Relaxed crystal structures

HgInSbTe (P3m1), relaxed in r2SCAN:
{"group": "P3m1", "cell": {"a": 4.632, "c": 7.631}, "sites": [["In", "1b", "1/3", "2/3", 0], ["Te", "1b", "1/3", "2/3", 0.3736], ["Hg", "1c", "2/3", "1/3", 0.5187], ["Sb", "1c", "2/3", "1/3", 0.8809]]}

LiAg3In4Te8 (P-4), relaxed in r2SCAN:
{"group": "P-4", "cell": {"a": 6.512, "c": 12.793}, "sites": [["Li", "1a", 0, 0, 0], ["Ag", "1d", 0.5, 0.5, 0.5], ["Ag", "2g", 0, 0.5, 0.2471], ["In", "1b", 0, 0, 0.5], ["In", "1c", 0.5, 0.5, 0], ["In", "2g", 0, 0.5, 0.7499], ["Te", "4h", 0.247, 0.2468, 0.1232], ["Te", "4h", 0.746, 0.7507, 0.6255]]}

LiAgIn2Te4 (I-4), relaxed in r2SCAN:
{"group": "I-4", "cell": {"a": 6.509, "c": 12.728}, "sites": [["Ag", "2a", 0, 0, 0], ["Li", "2c", 0, 0.5, 0.25], ["In", "2b", 0, 0, 0.5], ["In", "2d", 0, 0.5, 0.75], ["Te", "8g", 0.246, 0.2527, 0.1264]]}

HgInSbTe (I212121), relaxed in r2SCAN:
{"group": "I2_12_12_1", "cell": {"a": 6.657, "b": 6.657, "c": 12.911}, "sites": [["Hg", "4c", 0, 0.25, 0.3517], ["In", "4c", 0, 0.25, 0.8758], ["Sb", "4a", 0.2619, 0, 0.25], ["Te", "4b", 0.25, 0.5019, 0]]}

LiAgIn2Te4 (I-42m), relaxed in r2SCAN:
{"group": "I-42m", "cell": {"a": 6.377, "c": 13.183}, "sites": [["Ag", "2a", 0, 0, 0], ["Li", "2b", 0, 0, 0.5], ["In", "4d", 0, 0.5, 0.25], ["Te", "8i", 0.2538, 0.2538, 0.1213]]}

LiAgIn2Te4 (P2221), relaxed in r2SCAN:
{"group": "P222_1", "cell": {"a": 6.503, "b": 12.737, "c": 6.518}, "sites": [["Ag", "2c", 0, 0.1278, 0.25], ["Li", "2d", 0.5, 0.3768, 0.25], ["In", "2d", 0.5, 0.8752, 0.25], ["In", "2c", 0, 0.6244, 0.25], ["Te", "2a", 0.2451, 0, 0], ["Te", "2b", 0.2541, 0.5, 0], ["Te", "4e", 0.2533, 0.7478, 0.503]]}

LiAgIn2Te4 (Pc), relaxed in r2SCAN:
{"group": "Pn", "cell": {"a": 9.174, "b": 7.857, "c": 7.499, "beta": 90.02}, "sites": [["Ag", "2a", 0.625, 0.84, 0], ["Li", "2a", 0.8782, 0.3384, -0.0021], ["In", "2a", 0.1276, 0.8276, -0.0031], ["In", "2a", 0.3759, 0.3283, -0.0024], ["Te", "2a", 0.6227, 0.8345, 0.3735], ["Te", "2a", 0.8792, 0.335, 0.3679], ["Te", "2a", 0.1318, 0.8255, 0.373], ["Te", "2a", 0.3734, 0.3317, 0.3734]]}
